Relaxed structures: amorphous SiO2/HfO2 with an oxide layer of 75% Ra and 25% Ca

Each slab has the added oxide between SiO2 below and HfO2 above. Learned potentials melted, quenched and relaxed it. DFT then relaxed only its middle, for up to 12 steps.

A slab (Ca2Hf24O104Ra6Si24), relaxed in r2SCAN:
160
Lattice="10.5 0 0 0 10.5 0 0 0 30" pbc="T T F"
O 3.55 8.438 5.334
O 6.117 7.909 5.395
O 0.806 8.001 5.528
O 8.722 7.001 5.566
O 2.307 5.9 5.775
O 5.354 0.035 5.993
O 6.654 5.325 6.036
Si 2.321 7.546 5.956
Si 4.986 8.916 6.02
Si 7.18 6.887 6.126
O 6.625 2.439 6.397
Si 10.06 7.42 6.432
Si 6.469 0.862 6.918
O 7.717 10.283 6.862
O 0.992 3.598 6.969
Si 6.401 3.985 6.979
Si 1.484 5.181 7.023
O 0.138 6.085 7.193
O 4.889 4.062 7.548
O 9.618 8.591 7.484
O 7.299 7.582 7.612
O 2.421 7.739 7.571
O 4.834 8.659 7.626
Si 8.091 9.01 7.849
O 7.447 4.266 8.178
O 2.571 5.163 8.249
Si 1.266 2.675 8.303
O 0.709 1.144 8.416
Si 3.432 8.661 8.421
O 2.777 10.134 8.413
O 6.251 1.048 8.542
O 2.889 2.609 8.495
Si 3.678 4.028 8.615
O 8.094 9.683 9.3
Si 1.586 0.182 9.376
Si 7.35 5.004 9.639
O 0.683 3.317 9.704
Si 6.737 0.001 9.796
O 3.471 7.905 9.824
O 6.258 6.249 9.85
O 0.845 9.406 10.009
O 4.106 4.277 10.137
O 8.763 5.691 10.099
O 5.858 9.098 10.091
O 7.092 3.743 10.635
O 1.905 1.136 10.688
Si 6.185 7.638 10.759
O 7.014 0.786 11.117
Si 1.108 2.544 11.082
O 10.419 7.392 11.24
Si 3.367 7.384 11.33
Si 8.98 6.693 11.352
O 2.86 5.873 11.547
O 7.67 7.672 11.485
Si 0.707 8.793 11.511
Si 3.64 4.309 11.765
O 2.225 3.424 11.898
O 4.933 7.49 11.851
O 10.447 2.319 12.142
O 4.917 3.257 12.137
Si 6.467 3.621 12.107
O 2.238 8.351 12.066
Ca 8.764 0.833 12.342
O 10.483 9.749 12.548
O 6.695 5.118 12.765
O 9.181 5.866 12.773
O 7.27 2.615 13.166
Ca 1.1 5.128 13.226
O 3.626 4.766 13.472
Si 7.85 5.703 13.771
Ra 1.828 0.796 13.955
O 7.486 6.989 14.569
Si 7.22 3.149 14.736
O 8.253 4.442 14.768
Si 4.156 4.129 14.873
O 5.763 3.779 15.021
Ra 5.092 8.268 15.124
O 3.417 2.761 15.275
O 1.112 4.887 15.331
O 3.544 10.369 15.67
O 7.77 2.13 15.801
O 3.972 5.336 15.966
O 6.989 9.842 15.962
O 1.278 1.28 16.593
Ra 8.726 7.962 16.717
Hf 3.457 1.371 16.829
Hf 2.189 5.402 16.924
Ra 9.937 3.486 16.968
Hf 7.299 0.655 17.292
O 0.766 6.84 17.288
O 9.371 0.189 17.365
O 5.651 7.45 17.44
O 5.386 1.497 17.529
O 2.147 3.683 17.879
Ra 5.978 4.601 18.025
Hf 0.542 0.493 18.336
O 2.775 1.045 18.747
O 7.893 2.322 18.78
O 2.748 6.197 18.819
O 7.727 6.462 18.778
O 1.428 9.221 18.877
O 7.332 9.627 18.913
Hf 6.034 7.936 19.233
O 0.235 2.485 19.326
Hf 0.941 7.15 19.256
O 10.333 5.5 19.607
Hf 2.196 2.861 19.789
O 4.085 3.81 19.814
O 4.57 9.301 19.787
O 9.948 0.378 20.146
O 5.307 6.299 20.123
O 9.809 7.979 20.158
Ra 5.278 1.48 20.32
Hf 8.92 2.332 20.438
Hf 2.772 9.6 20.381
Hf 8.663 6.092 20.463
Hf 3.552 5.664 20.578
Hf 8.575 9.528 20.573
O 7.943 4.191 20.908
O 2.266 7.66 20.958
O 7.631 0.848 21.121
O 2.297 0.929 21.086
O 1.981 4.351 21.102
O 7.398 7.828 21.062
O 3.517 2.537 22.703
O 8.766 2.535 22.702
O 3.518 6.026 22.702
O 8.766 6.031 22.701
O 3.52 9.527 22.697
O 8.772 9.529 22.701
O 0.987 2.53 22.892
O 6.237 2.531 22.896
O 0.988 6.029 22.893
O 6.239 6.029 22.898
O 0.992 9.53 22.9
O 6.243 9.528 22.89
Hf 2.104 0.781 23.182
Hf 7.356 0.781 23.178
Hf 2.107 4.281 23.184
Hf 7.356 4.28 23.184
Hf 2.107 7.779 23.18
Hf 7.359 7.779 23.183
Hf 4.769 2.53 24.288
Hf 10.018 2.53 24.287
Hf 4.769 6.028 24.29
Hf 10.02 6.029 24.287
Hf 4.772 9.527 24.282
Hf 10.019 9.529 24.289
O 0.663 0.781 24.711
O 3.472 0.782 24.653
O 5.914 0.777 24.703
O 8.72 0.783 24.654
O 0.667 4.277 24.71
O 3.474 4.287 24.662
O 5.918 4.276 24.713
O 8.724 4.287 24.66
O 0.669 7.777 24.709
O 3.476 7.78 24.652
O 5.919 7.781 24.71
O 8.726 7.782 24.659

A slab (Ca2Hf24O104Ra6Si24), relaxed in r2SCAN:
160
Lattice="10.5 0 0 0 10.5 0 0 0 30" pbc="T T F"
O 10.174 3.996 5.351
O 0.719 6.55 5.419
O 10.313 9.225 5.512
O 9.475 1.37 5.743
O 7.575 3.194 5.653
O 2.319 4.42 5.73
O 6.128 1.006 5.829
O 4.923 3.544 6.004
Si 0.816 5 5.984
Si 9.132 2.937 6.06
Si 0.765 8.012 6.123
O 2.261 8.677 6.183
Si 6.217 2.586 6.33
O 4.152 6.164 6.272
Si 10.264 0.127 6.396
O 5.412 8.695 6.406
Si 3.755 4.588 6.503
O 3.888 0.28 6.583
O 1.303 0.606 6.612
Si 5.433 10.312 6.724
Si 2.505 10.096 6.985
Si 4.936 7.294 7.149
O 0.504 5.069 7.582
O 6.242 6.45 7.596
O 9.269 3.171 7.664
O 0.287 7.834 7.667
O 9.679 10.195 7.859
O 6.409 2.52 7.956
O 8.171 8.088 8.017
O 3.454 4.271 8.066
O 6.099 10.469 8.207
Si 9.75 4.507 8.449
Si 9.619 8.668 8.417
O 4.032 7.667 8.453
O 8.523 5.543 8.575
Si 7.463 6.754 8.588
O 2.544 9.824 8.577
Si 6.594 1.3 9.017
Si 3.407 8.779 9.503
O 8.101 1.471 9.648
Si 2.944 4.266 9.559
O 2.125 2.904 9.663
O 9.87 3.784 9.908
O 1.951 5.516 9.864
O 6.739 6.886 10.014
O 9.717 8.42 10.043
O 5.478 1.45 10.196
Si 9.357 2.27 10.371
O 0.186 1.351 10.473
O 2.423 8.007 10.536
O 4.478 9.564 10.473
O 4.208 4.44 10.576
O 2.786 0.837 10.943
Si 1.648 1.999 10.938
Si 4.374 0.609 11.059
Si 1.949 6.573 11.072
O 7.31 4.521 11.211
Si 6.986 6.103 11.395
O 0.417 6.643 11.641
Si 9.694 7.796 11.563
O 8.877 2.55 11.906
O 8.299 6.923 11.952
Si 4.288 5.044 12.086
O 5.578 6.073 12.241
O 1.58 2.81 12.284
O 2.909 5.944 12.256
Si 7.819 3.643 12.494
O 4.735 1.039 12.603
O 9.83 8.743 12.806
O 4.372 3.787 13.101
O 6.698 2.686 13.158
Ca 0.558 4.468 13.235
Si 5.136 2.372 13.495
O 8.428 4.695 13.541
Ra 9.218 0.486 14.197
Ca 8.836 7.159 14.435
O 10.134 2.957 14.559
O 4.902 2.022 15.043
O 1.613 5.214 15.075
O 7.83 8.886 15.33
Hf 8.756 3.932 15.588
Ra 1.854 2.59 15.941
O 7.633 2.154 15.978
O 9.178 5.779 16.068
O 6.642 4.675 16.203
O 1.773 0.001 16.308
O 3.956 7.103 16.273
Ra 4.297 9.811 16.509
Hf 2.154 6.261 16.56
O 0.872 7.738 16.589
Hf 5.884 2.871 16.792
O 4.013 4.353 16.801
O 9.53 0.042 17.045
Hf 5.4 5.981 17.098
O 9.723 3.28 17.239
Hf 7.881 9.07 17.261
Hf 0.814 9.446 17.584
O 6.54 7.541 17.76
O 6.904 0.118 17.922
Hf 8.663 1.739 17.928
O 4.528 2.147 18.132
O 2.684 8.915 18.445
O 7.09 2.883 18.464
O 2.087 5.415 18.479
O 9.32 8.395 18.505
O 1.904 2.559 18.766
Hf 3.553 3.799 18.784
Ra 9.056 5.514 18.752
O 5.135 5.257 18.917
O 9.657 1.955 19.633
O 0.662 10.083 19.762
Ra 5.917 1.106 20.303
Hf 0.875 2.353 20.378
O 0.692 7.445 20.395
Hf 9.535 8.893 20.447
Hf 2.298 9.038 20.37
Hf 1.721 5.732 20.51
O 0.342 4.242 20.565
Ra 5.87 7.176 20.564
O 3.126 4.006 20.796
O 3.209 7.213 20.945
O 3.325 0.115 20.956
O 8.465 7.286 20.963
O 8.428 10.432 20.951
O 1.835 2.004 22.575
O 7.086 2.006 22.58
O 1.826 5.49 22.578
O 7.076 5.49 22.58
O 1.833 8.993 22.577
O 7.085 8.993 22.578
O 4.36 1.999 22.772
O 9.609 1.995 22.77
O 4.352 5.498 22.779
O 9.603 5.492 22.774
O 4.355 8.995 22.773
O 9.61 8.99 22.766
Hf 3.245 0.248 23.061
Hf 8.496 0.242 23.06
Hf 3.239 3.746 23.065
Hf 8.486 3.742 23.065
Hf 3.239 7.245 23.065
Hf 8.491 7.241 23.062
Hf 0.577 1.995 24.157
Hf 5.828 1.998 24.162
Hf 0.572 5.49 24.162
Hf 5.823 5.495 24.165
Hf 0.576 8.991 24.157
Hf 5.826 8.995 24.159
O 1.867 0.247 24.526
O 7.119 0.247 24.526
O 1.863 3.744 24.536
O 7.113 3.746 24.541
O 1.864 7.243 24.532
O 7.116 7.243 24.531
O 4.679 0.246 24.588
O 9.928 0.24 24.585
O 4.672 3.746 24.594
O 9.921 3.742 24.591
O 4.674 7.25 24.595
O 9.924 7.243 24.59

A slab (Ca2Hf24O104Ra6Si24), relaxed in r2SCAN:
160
Lattice="10.5 0 0 0 10.5 0 0 0 30" pbc="T T F"
O 3.506 0.895 5.336
O 6.03 0.002 5.463
O 0.724 1.404 5.486
O 8.492 1.073 5.564
O 3.828 8.836 5.775
Si 4.524 10.298 5.999
Si 2.151 1.126 6.219
Si 9.848 1.529 6.343
O 1.508 7.546 6.337
Si 7.138 0.727 6.409
O 4.62 3.964 6.448
O 7.426 4.479 6.392
O 1.972 4.996 6.545
O 9.909 5.659 6.627
O 9.697 3.078 6.75
Si 2.565 8.672 6.819
O 1.912 10.171 6.941
O 6.497 2.115 6.979
Si 0.924 6.165 7.011
O 2.488 2.455 7.115
Si 6.124 3.7 7.051
Si 3.104 3.962 7.115
Si 8.919 4.444 7.098
O 4.598 0.019 7.637
O 7.571 10.186 7.592
O 9.974 0.565 7.657
O 3.237 8.404 8.294
Si 8.942 10.105 8.475
O 6.092 4.233 8.595
O 3.309 4.565 8.581
O 0.801 6.593 8.58
O 8.658 4.427 8.717
O 9.435 8.549 8.709
Si 4.135 9.627 8.922
Si 0.293 7.96 9.433
Si 4.641 4.073 9.453
O 5.421 9.075 9.725
O 3.32 0.208 9.805
Ca 0.836 0.971 9.813
O 1.092 9.281 9.82
O 8.762 0.396 9.86
O 4.548 2.537 9.97
Si 9.334 4.275 10.229
O 0.406 4.775 10.479
O 4.504 5.084 10.665
Si 3.574 1.504 10.809
O 9.326 2.781 10.911
O 6.358 6.887 10.897
O 10.396 7.399 10.898
O 2.136 2.098 11.076
Si 6.122 8.466 11.065
Si 8.032 0.166 11.32
O 8.783 5.386 11.302
O 7.61 9.111 11.303
O 6.72 1.026 11.629
Si 10.33 5.923 11.568
Si 5.573 5.712 11.685
O 6.582 4.553 12.091
O 4.21 0.861 12.158
O 9.246 0.631 12.319
O 5.182 8.732 12.327
Si 9.442 2.307 12.538
Si 5.645 1.09 12.908
O 4.665 6.242 12.896
O 0.435 6.091 13.028
Ra 0.947 9 13.002
O 8.137 2.854 13.32
O 0.242 2.556 13.382
O 5.473 2.652 13.351
Si 6.735 3.679 13.438
Si 4.63 7.779 13.571
Ra 2.193 4.349 13.831
O 3.063 8.07 13.8
O 6.063 0.226 14.159
O 6.622 4.59 14.719
O 5.511 7.763 14.879
O 6.61 2.29 16.001
Hf 6.58 0.299 16.239
Ra 9.8 2.221 16.266
Si 6.623 3.899 16.317
Ra 3.403 1.768 16.428
Ra 7.578 7.129 16.366
O 1.613 4.034 16.475
Ra 3.285 7.557 16.497
O 8.282 9.917 16.53
O 8.122 4.396 16.679
O 1.685 10.054 16.7
O 5.185 4.484 16.802
O 4.934 9.932 16.824
O 6.72 0.685 18.334
O 10.206 0.651 18.452
Hf 1.562 4.4 18.52
O 6.58 6.035 18.533
O 3.357 3.235 18.607
O 10.361 3.224 18.559
O 6.774 8.648 18.64
O 10.175 8.601 18.576
Hf 1.423 9.957 18.637
O 3.277 0.626 18.653
O 6.612 3.352 18.664
O 3.304 8.618 18.739
O 3.121 5.857 18.793
Hf 8.513 9.932 18.807
Ca 8.578 4.685 18.905
Hf 5.008 9.968 18.949
Hf 5.025 4.694 18.958
O 0.338 5.923 18.978
O 8.458 0.908 20.191
Hf 3.236 1.991 20.234
Hf 10.234 2.003 20.163
Hf 6.785 2.103 20.161
Hf 6.763 7.263 20.168
Hf 10.16 7.375 20.194
O 1.46 0.886 20.257
O 5.074 0.958 20.337
Hf 3.37 7.318 20.264
O 5.03 6.182 20.449
O 8.489 6.311 20.369
O 1.563 3.447 20.521
O 8.535 3.31 20.645
O 4.969 3.45 20.62
O 1.514 8.304 20.578
O 4.994 8.675 20.591
O 8.524 8.782 20.555
O 3.25 5.148 22.217
O 6.754 5.147 22.213
O 10.265 5.148 22.217
O 3.259 10.397 22.225
O 6.762 10.398 22.226
O 10.263 10.399 22.221
O 3.261 2.621 22.418
O 6.766 2.622 22.415
O 10.264 2.621 22.419
O 3.257 7.872 22.418
O 6.759 7.872 22.409
O 10.258 7.873 22.412
Hf 1.512 3.739 22.705
Hf 5.012 3.737 22.699
Hf 8.515 3.736 22.702
Hf 1.508 8.989 22.706
Hf 5.009 8.989 22.709
Hf 8.51 8.989 22.705
Hf 3.263 1.152 23.808
Hf 6.764 1.155 23.808
Hf 10.264 1.15 23.809
Hf 3.255 6.399 23.802
Hf 6.757 6.402 23.798
Hf 10.258 6.403 23.802
O 1.514 2.301 24.235
O 5.016 2.301 24.228
O 8.513 2.302 24.235
O 1.508 5.109 24.179
O 5.005 5.108 24.168
O 8.508 5.111 24.169
O 5.01 7.549 24.23
O 1.504 7.552 24.232
O 8.505 7.551 24.229
O 1.51 10.358 24.18
O 5.012 10.359 24.182
O 8.517 10.359 24.178

A slab (Ca2Hf24O104Ra6Si24), relaxed in r2SCAN:
160
Lattice="10.5 0 0 0 10.5 0 0 0 30" pbc="T T F"
O 4.682 3.587 5.417
O 3.889 1.062 5.501
O 7.399 4.626 5.529
O 5.248 6.187 5.495
O 4.439 8.883 5.591
O 0.279 1.008 5.934
O 2.062 2.992 5.854
Si 5.783 4.693 5.912
Si 3.622 2.554 6.14
O 9.86 3.636 6.105
O 8.658 9.953 6.19
O 9.553 6.292 6.263
Si 5.192 7.603 6.289
Si 4.602 10.347 6.298
Si 0.587 2.57 6.426
Si 8.778 4.847 6.429
O 6.201 0.14 6.466
O 6.732 8.081 6.566
O 0.325 8.695 6.701
Si 10.162 10.208 6.731
Si 7.301 9.563 6.969
Si 10.303 7.266 7.355
O 5.727 4.439 7.505
O 4.367 7.405 7.66
O 3.867 2.398 7.76
O 4.069 10.345 7.844
O 0.714 2.523 8.041
O 8.222 4.952 7.976
O 1.017 6.368 7.971
O 10.142 0.188 8.285
O 9.318 7.638 8.599
O 7.586 9.566 8.571
Si 6.739 4.906 8.662
Si 4.22 1.172 8.786
Si 10.347 1.604 9.053
Si 4.479 6.776 9.133
O 5.814 1.383 9.159
O 8.657 1.938 9.167
O 5.978 6.136 9.31
O 3.231 5.803 9.37
Si 1.62 6.025 9.433
Si 8.506 8.633 9.581
Si 7.147 2.128 9.771
O 6.841 3.73 9.786
O 3.227 1.177 10.037
O 1.02 4.666 10.067
O 1.337 7.365 10.273
O 4.642 7.914 10.309
O 0.35 2.051 10.512
O 7.384 8.036 10.556
O 9.71 9.072 10.631
Si 0.848 3.485 11.172
O 7.118 1.605 11.329
Si 0.268 7.988 11.32
Si 5.941 8.174 11.283
Si 3.058 1.585 11.617
O 2.324 3.06 11.754
O 9.89 6.738 11.837
O 5.815 9.731 11.79
O 4.582 1.608 12.197
O 10.206 4.039 12.207
Si 5.996 0.782 12.27
O 2.16 0.522 12.36
O 5.974 7.099 12.484
O 1.179 8.624 12.462
Si 9.828 5.548 12.964
O 8.17 5.387 13.154
Ca 7.883 3.036 13.338
Si 1.389 9.994 13.389
O 6.669 0.888 13.701
Si 6.912 6.41 13.743
O 10.442 10.475 13.83
Ca 8.35 9.658 13.947
O 0.292 5.75 14.183
O 5.882 5.477 14.519
Ra 3.241 6.992 14.481
O 7.583 7.634 14.503
O 2.394 9.598 14.578
O 8.605 2.893 15.25
O 8.394 10.191 15.979
Ra 4.644 0.095 16.137
Hf 8.384 1.504 16.601
Ra 0.579 4.242 16.631
O 2.816 5.784 16.621
Ra 0.55 9.797 16.733
Ra 5.028 4.059 16.75
O 4.072 8.183 17
O 6.511 1.786 17.191
O 3.371 2.069 17.256
O 10.187 1.794 17.354
Ra 6.964 7.43 17.643
Hf 3.126 6.97 18.249
O 9.085 8.468 18.643
O 8.922 5.694 18.738
O 1.418 8.217 18.657
O 4.768 5.889 18.768
O 8.426 0.519 18.874
O 1.384 5.684 18.909
O 1.483 0.419 19.049
O 4.912 0.417 18.965
O 1.371 2.965 19.01
Hf 6.636 1.648 19.228
Hf 3.084 1.772 19.19
O 8.256 2.976 19.305
Hf 10.154 1.859 19.443
O 5.473 3.221 19.352
Hf 10.357 7.061 19.365
O 3.475 8.464 20.088
O 6.716 8.649 20.077
Hf 8.571 9.577 20.347
Hf 8.586 4.616 20.435
O 3.283 3.311 20.532
Hf 1.535 4.41 20.501
Hf 4.844 4.771 20.48
Hf 1.683 9.489 20.451
Hf 5.029 9.631 20.536
O 10.229 3.352 20.803
O 10.369 8.485 20.817
O 10.145 0.501 20.933
O 6.759 5.442 20.919
O 3.229 0.433 20.972
O 6.725 0.587 20.978
O 3.145 5.787 21
O 10.237 5.827 20.999
O 1.484 4.561 22.616
O 4.982 4.56 22.616
O 8.478 4.562 22.619
O 1.493 9.811 22.613
O 4.994 9.81 22.617
O 8.489 9.812 22.613
O 1.486 1.84 22.806
O 4.987 1.839 22.813
O 8.486 1.843 22.81
O 1.487 7.089 22.81
O 4.989 7.09 22.812
O 8.488 7.09 22.811
Hf 3.236 0.726 23.096
Hf 6.737 0.726 23.099
Hf 10.236 0.727 23.092
Hf 3.237 5.976 23.097
Hf 6.736 5.975 23.101
Hf 10.236 5.976 23.099
Hf 1.484 3.312 24.2
Hf 4.983 3.314 24.202
Hf 8.483 3.312 24.203
Hf 1.49 8.564 24.198
Hf 4.991 8.563 24.203
Hf 8.49 8.563 24.2
O 3.231 2.168 24.622
O 6.735 2.165 24.627
O 10.236 2.165 24.623
O 3.232 4.611 24.574
O 6.727 4.608 24.577
O 10.229 4.608 24.573
O 3.239 7.42 24.622
O 6.741 7.416 24.628
O 10.24 7.417 24.627
O 3.241 9.862 24.574
O 6.742 9.859 24.576
O 10.239 9.859 24.565

A slab (Ca2Hf24O104Ra6Si24), relaxed in r2SCAN:
160
Lattice="10.5 0 0 0 10.5 0 0 0 30" pbc="T T F"
O 6.337 0.711 5.547
O 6.951 3.549 5.477
O 4.456 2.57 5.848
O 8.089 6.135 5.803
O 9.718 8.455 5.86
Si 6.037 2.273 5.989
O 7.079 8.586 6.029
O 1.895 8.942 6.011
O 0.237 0.528 6.154
Si 7.242 4.876 6.449
Si 8.378 7.651 6.395
O 2.039 2.406 6.484
O 3.613 6.975 6.539
Si 0.393 9.435 6.453
O 4.548 9.423 6.519
Si 6.135 9.835 6.468
O 5.799 5.492 6.843
Si 3.227 8.515 6.866
O 9.952 2.892 6.975
Si 0.662 1.818 7.06
Si 3.451 2.865 7.103
O 3.433 4.455 7.385
Si 4.321 5.8 7.409
O 6.229 2.314 7.586
O 8.01 4.345 7.794
O 8.595 7.397 7.982
O 6.647 10.227 7.966
O 0.296 9.447 8.066
Si 8.977 3.139 8.258
O 2.76 8.645 8.44
O 3.767 2.085 8.521
Si 6.831 1.205 8.587
O 0.946 1.65 8.671
O 8.358 1.677 8.689
O 4.397 6.359 8.906
Si 1.286 8.733 9.128
O 0.512 7.299 9.304
Si 9.378 7.245 9.405
O 9.848 3.433 9.61
O 5.868 1.177 9.887
Si 0.707 2.602 9.931
Si 4.372 1.804 9.989
O 8.996 5.776 9.988
O 1.842 3.764 10.098
Si 4.085 6.749 10.45
O 1.431 9.582 10.493
O 9.074 8.325 10.567
O 4.64 3.221 10.706
O 2.531 6.279 10.798
O 3.303 0.961 10.855
O 4.361 8.204 11.092
O 0.763 1.621 11.198
Si 1.883 4.876 11.267
O 5.019 5.737 11.297
Si 1.855 0.364 11.406
Si 9.201 5.212 11.482
O 6.849 8.084 11.629
O 8.281 3.958 11.943
Si 4.644 4.303 11.866
O 0.351 4.967 11.857
Si 8.402 8.03 12.048
Si 5.462 8.529 12.338
O 3.02 4.318 12.402
O 8.805 6.444 12.459
O 5.517 10.121 12.686
O 7.026 1.729 12.811
O 1.896 0.198 12.978
O 5.703 3.988 13.011
Si 7.23 3.313 13.081
O 8.839 8.873 13.286
O 5.198 7.715 13.66
Si 6.122 0.694 13.776
Ca 2.916 2.054 13.779
O 4.898 1.524 14.449
O 7.788 3.629 14.532
Ra 3.111 6.707 14.735
Ra 9.915 5.03 14.78
Ra 10.102 10.45 14.83
O 7.037 0.155 14.983
O 1.679 2.96 15.344
O 1.169 8.258 15.521
Ra 6.955 8.062 15.816
Ra 6.539 2.552 16.62
O 1.223 5.536 16.697
O 4.511 7.404 16.77
O 9.096 6.467 16.864
Hf 0.415 7.522 17.149
O 9.779 3.129 17.174
Hf 1.2 3.471 17.163
O 9.65 9.215 17.211
Ra 3.613 9.815 17.52
O 2.093 1.743 18.341
O 1.99 7.976 18.424
O 4.976 1.332 18.506
O 4.953 4.226 18.543
Ca 3.661 6.205 18.482
O 7.644 1.003 18.722
O 2.341 4.288 18.725
O 7.576 4.383 18.657
O 7.473 8.021 18.675
O 10.092 1.013 18.814
Hf 8.614 6.19 18.825
Hf 8.976 9.791 19.027
Hf 3.782 2.765 19.199
Hf 9.047 2.783 19.17
O 10.066 4.806 19.304
O 10.079 7.531 19.29
O 5.212 9.617 19.924
O 5.208 6.351 20.14
Hf 6.22 0.908 20.19
Hf 1.084 1.006 20.205
Hf 6.228 4.497 20.227
Hf 6.299 8.026 20.323
Hf 1.248 8.182 20.302
Hf 1.183 4.445 20.372
O 10.421 9.76 20.447
O 10.481 2.72 20.577
O 2.407 9.86 20.643
O 5.16 2.726 20.676
O 7.684 2.789 20.723
O 7.707 6.201 20.722
O 2.1 6.28 20.714
O 7.657 9.767 20.75
O 2.454 2.728 20.797
O 1.238 1.017 22.401
O 6.487 1.018 22.408
O 1.238 4.518 22.402
O 6.488 4.517 22.408
O 1.239 8.017 22.403
O 6.489 8.017 22.407
O 3.766 1.012 22.603
O 9.014 1.013 22.603
O 3.766 4.513 22.601
O 9.014 4.513 22.602
O 3.767 8.013 22.599
O 9.016 8.012 22.603
Hf 2.653 2.763 22.886
Hf 7.902 2.763 22.892
Hf 2.653 6.262 22.885
Hf 7.902 6.263 22.892
Hf 2.654 9.762 22.887
Hf 7.903 9.761 22.892
Hf 5.239 1.011 23.992
Hf 10.491 1.012 23.987
Hf 5.238 4.512 23.992
Hf 10.49 4.512 23.988
Hf 5.238 8.011 23.99
Hf 10.491 8.011 23.989
O 1.285 2.764 24.358
O 4.093 2.763 24.414
O 6.534 2.764 24.366
O 9.345 2.763 24.414
O 1.286 6.265 24.36
O 4.093 6.262 24.413
O 6.534 6.265 24.366
O 9.345 6.261 24.416
O 1.285 9.766 24.359
O 4.093 9.762 24.414
O 6.534 9.764 24.364
O 9.345 9.762 24.415

A slab (Ca2Hf24O104Ra6Si24), relaxed in r2SCAN:
160
Lattice="10.5 0 0 0 10.5 0 0 0 30" pbc="T T F"
O 7.549 8.555 5.313
O 10.416 8.448 5.45
O 9.002 6.321 5.494
O 5.518 10.246 5.657
O 6.22 2.295 5.845
Si 8.935 7.883 5.854
O 3.552 1.296 5.954
O 8.865 1.651 6.038
O 2.024 6.709 6.107
O 2.268 9.375 6.066
O 0.997 1.225 6.183
Si 5.123 1.172 6.335
O 8.237 4.099 6.304
O 0.493 4.634 6.253
Si 1.264 8.144 6.353
Si 6.49 9.203 6.392
Si 9.44 5.14 6.522
Si 2.34 0.419 6.589
Si 7.66 2.62 6.556
Si 10.136 1.412 7.008
Si 1.809 5.321 6.973
O 5.609 8.139 7.247
O 3.163 4.462 7.275
O 7.305 10.165 7.44
O 8.773 8.165 7.463
O 9.89 0.076 7.886
O 0.75 8.021 7.902
O 5.156 1.197 7.972
O 10.246 2.674 8.036
O 9.471 5.821 8
O 2.434 0.303 8.198
O 7.465 2.416 8.161
Si 8.641 9.618 8.165
O 1.423 5.681 8.526
O 5.323 3.706 8.673
Si 4.047 4.688 8.667
O 4.529 6.225 8.679
Si 0.167 6.698 8.699
Si 5.025 7.752 8.723
Si 6.013 2.256 8.87
O 3.753 8.69 9.14
Si 2.913 10.015 9.549
Si 10.42 2.668 9.681
O 8.344 9.507 9.741
O 6.22 7.847 9.818
O 3.209 4.387 10.034
O 1.531 2.251 10.139
O 10.078 7.026 10.149
O 0.272 4.22 10.248
O 6.089 1.821 10.406
O 3.927 0.384 10.486
O 9.364 1.859 10.481
O 1.695 9.513 10.489
Si 1.813 3.793 10.617
Si 7.201 8.811 10.657
Si 5.292 0.693 11.269
O 6.299 9.909 11.42
O 2.507 7.138 11.578
Si 9.597 7.325 11.652
O 8.087 7.966 11.715
Si 1.824 8.533 11.863
O 2.091 4.103 12.211
O 0.164 8.374 12.233
Ra 10.013 0.539 12.488
Ca 3.854 5.739 12.527
O 9.467 6.053 12.647
O 5.016 1.262 12.752
O 2.352 9.432 13.049
O 1.629 1.869 13.558
Si 1.524 3.418 13.589
O 5.375 4.314 13.604
O 7.914 2.231 13.674
O 10.431 3.877 13.774
Hf 5.939 2.573 14.023
Si 9.986 5.482 14.051
Ca 3.174 0.451 14.239
O 0.786 6.278 14.567
O 3.514 6.532 14.649
O 2.315 4.189 14.79
Hf 8.805 3.031 15.203
O 8.874 5.167 15.184
Si 2.225 5.819 15.263
O 4.787 1.684 15.518
O 10.048 1.732 15.857
O 6.927 3.182 15.922
Ra 5.888 5.83 16.032
O 6.092 8.518 16.059
O 1.989 0.169 16.158
O 9.318 9.048 16.303
O 2.139 5.904 16.84
Hf 0.165 10.464 16.824
Hf 7.5 9.348 17.022
O 7.516 0.816 17.166
Hf 5.83 1.848 17.18
Ra 3.45 8.508 17.167
Ra 2.315 2.875 17.314
O 5.113 3.429 18.158
Ra 10.325 6.61 18.272
O 1 9.164 18.25
O 5.136 0.412 18.486
O 5.192 6.924 18.544
O 10.284 0.837 18.589
O 0.387 3.932 18.652
O 7.493 8.802 18.909
O 2.65 1.109 19.625
O 7.964 6.261 19.71
Hf 1.078 10.458 19.822
Hf 6.337 7.461 19.909
O 7.317 3.397 19.975
O 3.046 3.786 19.977
O 2.995 9.121 20.025
Hf 4.967 3.755 20.113
O 1.857 6.159 20.11
Ra 8.075 0.856 20.185
Hf 4.307 0.203 20.273
Hf 1.056 3.853 20.4
O 5.201 1.937 20.999
O 0.266 2.017 21.032
Hf 8.022 4.81 20.988
O 5.776 5.469 21.038
O 5.461 9.045 21.004
O 10.118 5.192 21.068
Hf 2.254 7.657 21.09
O 0.557 8.874 21.073
O 3.852 0.246 22.681
O 9.103 0.245 22.672
O 3.847 3.75 22.683
O 9.099 3.753 22.673
O 3.849 7.247 22.682
O 9.1 7.245 22.672
O 1.13 0.242 22.872
O 6.377 0.244 22.873
O 1.127 3.741 22.875
O 6.374 3.746 22.878
O 1.127 7.241 22.877
O 6.376 7.244 22.878
Hf 0.017 1.991 23.157
Hf 5.264 1.994 23.166
Hf 0.014 5.492 23.16
Hf 5.262 5.495 23.168
Hf 0.017 8.991 23.157
Hf 5.265 8.995 23.166
Hf 2.599 0.241 24.264
Hf 7.853 0.243 24.258
Hf 2.598 3.74 24.267
Hf 7.852 3.745 24.26
Hf 2.599 7.24 24.267
Hf 7.853 7.243 24.261
O 3.895 1.994 24.638
O 9.147 1.997 24.627
O 3.893 5.495 24.641
O 9.146 5.497 24.634
O 3.895 8.993 24.638
O 9.147 8.993 24.629
O 1.453 1.989 24.688
O 6.708 1.994 24.688
O 1.452 5.489 24.69
O 6.705 5.494 24.691
O 1.453 8.993 24.688
O 6.707 8.996 24.689
